Relaxed structures: Hf2CoCuGe2

Films of Hf2CoCuGe2 with (11-20) faces were cut to different thicknesses. Each has the bulk's composition, and bare surfaces. The in-plane lattice was held at the bulk's, and all atoms relaxed.

Hf2CoCuGe2 (P3m1), relaxed in PBEsol (VASP):
{"group": "P3m1", "cell": {"a": 4.074, "c": 6.402}, "sites": [["Co", "1b", "1/3", "2/3", 0.1606], ["Cu", "1c", "2/3", "1/3", 0.6792], ["Ge", "1b", "1/3", "2/3", 0.7661], ["Ge", "1c", "2/3", "1/3", 0.2538], ["Hf", "1a", 0, 0, 0.0024], ["Hf", "1a", 0, 0, 0.4851]]}

The (11-20) surface of Hf2CoCuGe2 (P3m1), 4.1 Å film, relaxed in r2SCAN (VASP):
12
Lattice="6.4704 0 0 0 7.0738 0 0 0 15.0368" pbc="T T F"
Ge 5.019 5.656 6.138
Ge 1.783 1.403 6.309
Cu 1.78 5.841 6.283
Co 5.018 1.318 6.535
Hf 0.069 3.502 7.058
Hf 3.496 3.501 7.059
Hf 0.069 7.038 7.979
Hf 3.496 7.038 7.978
Co 5.018 4.855 8.502
Ge 1.783 4.94 8.728
Cu 1.78 2.305 8.754
Ge 5.019 2.119 8.899

The (11-20) surface of Hf2CoCuGe2 (P3m1), 4.1 Å film, relaxed in PBEsol (VASP):
12
Lattice="6.402 0 0 0 7.0555 0 0 0 15.0368" pbc="T T F"
Ge 4.969 5.664 6.142
Ge 1.766 1.383 6.3
Cu 1.756 5.813 6.299
Co 4.964 1.314 6.546
Hf 0.075 3.497 7.036
Hf 3.454 3.497 7.039
Hf 0.075 7.025 8
Hf 3.454 7.024 7.997
Co 4.964 4.842 8.49
Cu 1.756 2.285 8.738
Ge 1.766 4.91 8.737
Ge 4.969 2.136 8.895

The (11-20) surface of Hf2CoCuGe2 (P3m1), 6.1 Å film, spin-polarized, relaxed in r2SCAN (VASP):
18
Lattice="6.4704 0 0 0 7.0738 0 0 0 17.0736" pbc="T T F"
Ge 1.512 1.279 6.337
Hf 0.031 3.628 6.44
Co 5.324 1.135 6.457
Ge 4.746 5.796 6.459
Cu 2.234 5.971 6.465
Hf 3.353 3.441 6.829
Hf 3.382 0.14 8.537
Cu 1.414 2.326 8.537
Ge 5.066 2.313 8.537
Co 5.589 4.608 8.537
Ge 1.594 4.776 8.537
Hf 0.047 7.004 8.537
Hf 3.353 3.441 10.245
Co 5.324 1.135 10.617
Hf 0.031 3.628 10.634
Ge 4.746 5.796 10.615
Cu 2.234 5.971 10.608
Ge 1.512 1.279 10.736

The (11-20) surface of Hf2CoCuGe2 (P3m1), 6.1 Å film, spin-polarized, relaxed in PBEsol (VASP):
18
Lattice="6.402 0 0 0 7.0555 0 0 0 17.0736" pbc="T T F"
Ge 1.495 1.279 6.339
Hf 0.012 3.63 6.427
Ge 4.679 5.822 6.444
Cu 2.15 5.951 6.488
Co 5.423 1.107 6.583
Hf 3.312 3.435 6.873
Hf 3.336 0.151 8.537
Cu 1.377 2.306 8.537
Ge 5.053 2.298 8.537
Co 5.451 4.602 8.537
Ge 1.544 4.734 8.537
Hf 0.051 6.961 8.537
Hf 3.312 3.435 10.201
Co 5.423 1.107 10.491
Hf 0.012 3.63 10.647
Ge 4.679 5.822 10.629
Cu 2.15 5.951 10.585
Ge 1.495 1.279 10.735

The (11-20) surface of Hf2CoCuGe2 (P3m1), 8.1 Å film, relaxed in r2SCAN (VASP):
24
Lattice="6.4704 0 0 0 7.0738 0 0 0 19.1105" pbc="T T F"
Ge 4.889 5.668 6.247
Ge 1.899 1.383 6.366
Cu 2.499 6.117 6.447
Hf 0.038 3.423 6.515
Co 4.365 0.981 6.689
Hf 3.461 3.468 7.019
Hf 0.042 0.019 7.908
Ge 1.594 4.834 8.366
Co 5.606 4.614 8.507
Ge 5.188 2.31 8.689
Cu 1.341 2.407 8.692
Hf 3.406 0.145 8.756
Hf 3.406 3.682 10.355
Ge 5.188 5.847 10.421
Cu 1.341 5.944 10.419
Co 5.606 1.077 10.604
Ge 1.594 1.297 10.744
Hf 0.042 3.556 11.203
Hf 3.461 7.005 12.092
Co 4.365 4.518 12.421
Hf 0.038 6.96 12.596
Cu 2.499 2.58 12.663
Ge 1.899 4.92 12.744
Ge 4.889 2.132 12.864

The (11-20) surface of Hf2CoCuGe2 (P3m1), 8.1 Å film, relaxed in PBEsol (VASP):
24
Lattice="6.402 0 0 0 7.0555 0 0 0 19.1105" pbc="T T F"
Ge 4.837 5.682 6.276
Ge 1.881 1.369 6.373
Hf 0.054 3.445 6.517
Cu 2.425 6.083 6.453
Co 4.317 0.979 6.691
Hf 3.423 3.473 6.999
Hf 0.055 0.014 7.964
Ge 1.58 4.807 8.405
Co 5.533 4.616 8.517
Ge 5.131 2.303 8.664
Cu 1.352 2.395 8.668
Hf 3.377 0.111 8.756
Hf 3.377 3.638 10.355
Ge 5.131 5.831 10.446
Cu 1.352 5.922 10.443
Co 5.533 1.089 10.594
Ge 1.58 1.28 10.705
Hf 0.055 3.542 11.147
Hf 3.423 7.001 12.112
Co 4.317 4.507 12.419
Hf 0.054 6.973 12.594
Cu 2.425 2.555 12.657
Ge 1.881 4.897 12.737
Ge 4.837 2.155 12.835
